Relaxed structures: Fd-3m Ge(100) on Fm-3m MgS(100)

4 cells of Ge(100) on 5 of MgS(100), with [01-1] along [01-3]; the film is strained by +2.4% and +2.4% in the plane and −2.2% along its normal. The learned potential PET-MAD placed the film on the substrate, for up to three pairs of terminations. DFT then relaxed up to 6 Å on each side of the interface, with the rest of the substrate held and the rest of the film rigid, and the same atoms of each slab alone.

The interface (Ge64H8Mg35S35), relaxed in r2SCAN+rVV10:
142
Lattice="3.6629 7.3259 0 -7.3259 3.6629 0 0 0 53.76" pbc="T T F"
S -1.833 1.828 6.936
S -5.496 5.491 6.936
S -1.833 5.491 6.936
S 1.83 5.491 6.936
S -1.833 9.153 6.936
Mg -3.666 3.662 7.12
Mg -0.003 3.662 7.12
Mg -3.666 7.325 7.12
Mg -0.003 7.325 7.12
Mg 3.66 7.325 7.12
Mg -1.832 1.831 9.547
Mg -5.495 5.494 9.547
Mg -1.832 5.494 9.547
Mg 1.831 5.494 9.547
Mg -1.832 9.156 9.547
S -3.664 3.66 9.627
S -0.001 3.66 9.627
S -3.664 7.323 9.627
S -0.001 7.323 9.627
S -3.664 10.986 9.627
Mg 0 0 12.191
S -1.832 1.831 12.191
Mg -3.663 3.663 12.191
Mg 0 3.663 12.191
S -5.494 5.494 12.191
S -1.832 5.494 12.191
S 1.831 5.494 12.191
Mg -3.663 7.326 12.191
Mg 0 7.326 12.191
S -1.832 9.157 12.191
S 0 0 14.781
Mg -1.832 1.831 14.781
S -3.663 3.663 14.781
S 0 3.663 14.781
Mg -5.494 5.494 14.781
Mg -1.832 5.494 14.781
Mg 1.831 5.494 14.781
S -3.663 7.326 14.781
S 0 7.326 14.781
Mg -1.832 9.157 14.781
Mg 0 0 17.372
S -1.832 1.831 17.372
Mg -3.663 3.663 17.372
Mg 0 3.663 17.372
S -5.494 5.494 17.372
S -1.832 5.494 17.372
S 1.831 5.494 17.372
Mg -3.663 7.326 17.372
Mg 0 7.326 17.372
S -1.832 9.157 17.372
Mg -1.827 1.814 19.931
Mg -1.834 5.514 19.932
S -0.023 0.012 19.968
S -3.606 3.656 19.977
S -0.056 3.671 19.977
Mg -5.494 5.495 19.973
Mg 1.837 5.498 20.028
S -3.638 7.316 19.968
S 0.001 7.327 19.951
Mg -1.835 9.155 20.028
S -5.493 5.496 22.434
Mg -3.755 3.673 22.521
Mg 0.095 3.656 22.521
Mg 0.002 7.327 22.514
S 1.775 5.559 22.554
Mg -3.74 7.393 22.608
S -1.771 9.095 22.554
Mg -3.583 10.925 22.609
S -1.907 1.904 22.88
S -1.752 5.424 22.879
Ge -6.925 3.862 25.205
Ge -4.054 7.132 25.206
Ge -1.834 1.445 25.343
Ge -1.82 5.886 25.343
Ge 0.005 7.328 26.377
Ge -1.826 3.665 26.509
Ge -5.489 5.497 26.475
Ge -3.658 9.16 26.586
Ge 0.066 2.815 27.921
Ge -3.717 4.515 27.921
Ge 1.786 6.354 27.908
Ge -1.775 8.302 27.908
Ge -0.926 0.927 29.261
Ge -2.726 6.403 29.261
Ge -4.558 2.733 29.371
Ge 0.907 4.597 29.37
Ge -2.741 1.833 30.717
Ge -6.404 3.665 30.717
Ge -0.91 5.496 30.717
Ge -4.573 7.328 30.717
Ge -1.826 3.665 32.101
Ge -5.489 5.496 32.101
Ge 0.006 7.328 32.101
Ge -3.657 9.159 32.101
Ge 0.006 2.749 33.485
Ge -3.657 4.58 33.485
Ge 1.837 6.412 33.485
Ge -1.826 8.243 33.485
Ge -0.91 0.917 34.868
Ge -4.573 2.749 34.868
Ge 0.921 4.58 34.868
Ge -2.741 6.412 34.868
Ge -2.741 1.833 36.252
Ge -6.404 3.665 36.252
Ge -0.91 5.496 36.252
Ge -4.573 7.328 36.252
Ge -1.826 3.665 37.636
Ge -5.489 5.496 37.636
Ge 0.006 7.328 37.636
Ge -3.657 9.159 37.636
Ge 0.006 2.749 39.02
Ge -3.657 4.58 39.02
Ge 1.837 6.412 39.02
Ge -1.826 8.243 39.02
Ge -0.91 0.917 40.404
Ge -4.573 2.749 40.404
Ge 0.921 4.58 40.404
Ge -2.741 6.412 40.404
Ge -2.74 1.835 41.79
Ge -6.403 3.666 41.79
Ge -0.908 5.498 41.79
Ge -4.571 7.329 41.79
Ge -1.821 3.666 43.182
Ge -5.484 5.498 43.182
Ge 0.01 7.329 43.182
Ge -3.653 9.161 43.182
Ge 0.012 2.755 44.563
Ge -3.651 4.586 44.563
Ge 1.844 6.418 44.563
Ge -1.819 8.249 44.563
Ge -0.909 0.926 45.91
Ge -4.571 2.757 45.91
Ge 0.923 4.589 45.91
Ge -2.74 6.42 45.91
H -1.983 1.471 46.839
H -5.646 3.303 46.839
H -0.151 5.134 46.839
H -3.814 6.966 46.839
H 0.158 0.384 46.852
H -3.505 2.216 46.852
H 1.989 4.047 46.852
H -1.673 5.879 46.852

The strained slab of Fd-3m Ge(100) alone (Ge64H8), relaxed in r2SCAN+rVV10:
72
Lattice="3.6629 7.3259 0 -7.3259 3.6629 0 0 0 35.84" pbc="T T F"
Ge -7.003 3.973 6.918
Ge -0.297 5.197 6.918
Ge -1.838 1.387 7.72
Ge 1.863 4.117 7.72
Ge -1.685 3.737 8.495
Ge -5.615 5.431 8.496
Ge 0.036 7.183 8.495
Ge -3.675 9.312 8.495
Ge -3.651 4.582 9.83
Ge -1.82 8.245 9.83
Ge 0.011 2.749 10.068
Ge 1.842 6.413 10.067
Ge -4.56 2.747 11.287
Ge -2.743 6.417 11.288
Ge -0.889 0.91 11.437
Ge 0.911 4.589 11.437
Ge -2.737 1.832 12.765
Ge -6.4 3.663 12.765
Ge -0.906 5.495 12.765
Ge -4.569 7.326 12.765
Ge -1.821 3.663 14.149
Ge -5.484 5.495 14.149
Ge 0.01 7.326 14.149
Ge -3.653 9.158 14.149
Ge 0.01 2.748 15.533
Ge -3.653 4.579 15.533
Ge 1.842 6.41 15.533
Ge -1.821 8.242 15.533
Ge -0.906 0.916 16.917
Ge -4.569 2.748 16.917
Ge 0.926 4.579 16.917
Ge -2.737 6.41 16.917
Ge -2.737 1.832 18.3
Ge -6.4 3.663 18.3
Ge -0.906 5.495 18.3
Ge -4.569 7.326 18.3
Ge -1.821 3.663 19.684
Ge -5.484 5.495 19.684
Ge 0.01 7.326 19.684
Ge -3.653 9.158 19.684
Ge 0.01 2.748 21.068
Ge -3.653 4.579 21.068
Ge 1.842 6.41 21.068
Ge -1.821 8.242 21.068
Ge -0.906 0.916 22.452
Ge -4.569 2.748 22.452
Ge 0.926 4.579 22.452
Ge -2.737 6.41 22.452
Ge -2.736 1.833 23.838
Ge -6.399 3.665 23.838
Ge -0.904 5.496 23.838
Ge -4.567 7.328 23.838
Ge -1.817 3.665 25.231
Ge -5.48 5.496 25.231
Ge 0.014 7.328 25.231
Ge -3.649 9.159 25.231
Ge 0.016 2.753 26.611
Ge -3.647 4.585 26.611
Ge 1.848 6.416 26.611
Ge -1.815 8.248 26.611
Ge -0.904 0.924 27.958
Ge -4.567 2.756 27.958
Ge 0.927 4.587 27.958
Ge -2.736 6.419 27.958
H 0.162 0.383 28.9
H -1.979 1.47 28.887
H -3.501 2.215 28.9
H -5.642 3.301 28.887
H 1.994 4.046 28.9
H -0.147 5.133 28.887
H -1.669 5.877 28.9
H -3.81 6.964 28.887
